Relaxed structures: ZnO/Mg0.0625Cd0.125Zn0.8125O on ZnO(0001)

Each layer is strained to the substrate's lattice, and an alloy is one quasirandom cell.

A superlattice of the two layers (Cd3Mg2O48Zn43), relaxed in r2SCAN:
96
Lattice="6.456 0 0 -3.228 5.5911 0 0 0 31.7139" pbc="T T T"
O 0.013 1.824 0.65
O 3.244 1.847 0.622
O -1.615 4.639 0.668
O 1.646 4.642 0.657
Zn 1.636 0.914 1.293
Zn 4.85 0.91 1.299
Zn 0.019 3.701 1.262
Zn 3.238 3.696 1.314
O 0.007 3.697 3.243
O 1.624 0.905 3.263
O 4.845 0.905 3.266
O 3.234 3.696 3.277
Zn 0.007 1.838 3.898
Zn 3.234 1.833 3.912
Zn -1.601 4.629 3.898
Zn 1.614 4.628 3.899
O -0.002 1.836 5.868
O 3.226 1.834 5.88
O -1.615 4.63 5.869
O 1.61 4.63 5.87
Zn 1.609 0.901 6.511
Zn 4.842 0.901 6.51
Zn -0.003 3.698 6.511
Zn 3.226 3.701 6.509
O 1.597 0.911 8.481
O 4.831 0.911 8.48
O -0.015 3.708 8.48
O 3.214 3.711 8.48
Zn -0.015 1.846 9.122
Zn 3.213 1.844 9.109
Zn -1.628 4.639 9.122
Zn 1.598 4.639 9.121
O -0.021 1.866 11.094
O 3.208 1.861 11.075
O -1.632 4.655 11.095
O 1.591 4.655 11.093
Zn 1.598 0.934 11.722
Zn 4.816 0.933 11.722
Zn 3.207 3.718 11.723
Zn -0.02 3.727 11.751
O 1.612 0.951 13.689
O 4.812 0.95 13.69
O -0.014 3.738 13.73
O 3.211 3.721 13.692
Zn -0.016 1.854 14.328
Zn -1.644 4.679 14.322
Zn 1.616 4.681 14.329
Zn 3.212 1.873 14.378
O -0.007 1.757 16.284
O -1.735 4.747 16.276
O 1.712 4.745 16.285
O 3.222 1.879 16.368
Zn 1.604 0.953 17.018
Zn 4.839 0.955 17.023
Zn 3.221 3.747 17.005
Cd -0.018 3.749 17.079
O 1.616 0.945 19.005
O 4.855 0.931 19.01
O 3.222 3.755 18.99
O 0.02 3.748 19.247
Zn 3.245 1.89 19.636
Zn 0.001 1.849 19.718
Zn -1.642 4.68 19.704
Mg 1.654 4.688 19.709
O 3.239 1.898 21.61
O 0.007 1.872 21.7
O -1.631 4.679 21.672
O 1.653 4.683 21.658
Zn 4.824 0.949 22.305
Zn 1.649 0.955 22.291
Zn 3.233 3.731 22.347
Zn 0.016 3.767 22.267
O 1.746 0.913 24.242
O 0.01 3.877 24.241
O 4.729 0.909 24.253
O 3.233 3.728 24.325
Zn -1.618 4.692 24.93
Zn 1.632 4.69 24.95
Cd 0.011 1.884 25.049
Zn 3.236 1.885 25.027
O -1.732 4.759 26.903
O 1.731 4.751 26.92
O 3.234 1.881 27.03
O 0.004 1.782 27.207
Zn 1.649 0.932 27.74
Zn 4.816 0.932 27.744
Zn 3.235 3.753 27.673
Cd -0.01 3.835 27.795
O 1.642 0.901 29.722
O 4.841 0.885 29.726
O 3.228 3.726 29.672
O 0.026 3.717 29.956
Zn 0.007 1.808 30.384
Zn 3.251 1.865 30.355
Zn -1.636 4.641 30.416
Mg 1.659 4.648 30.424
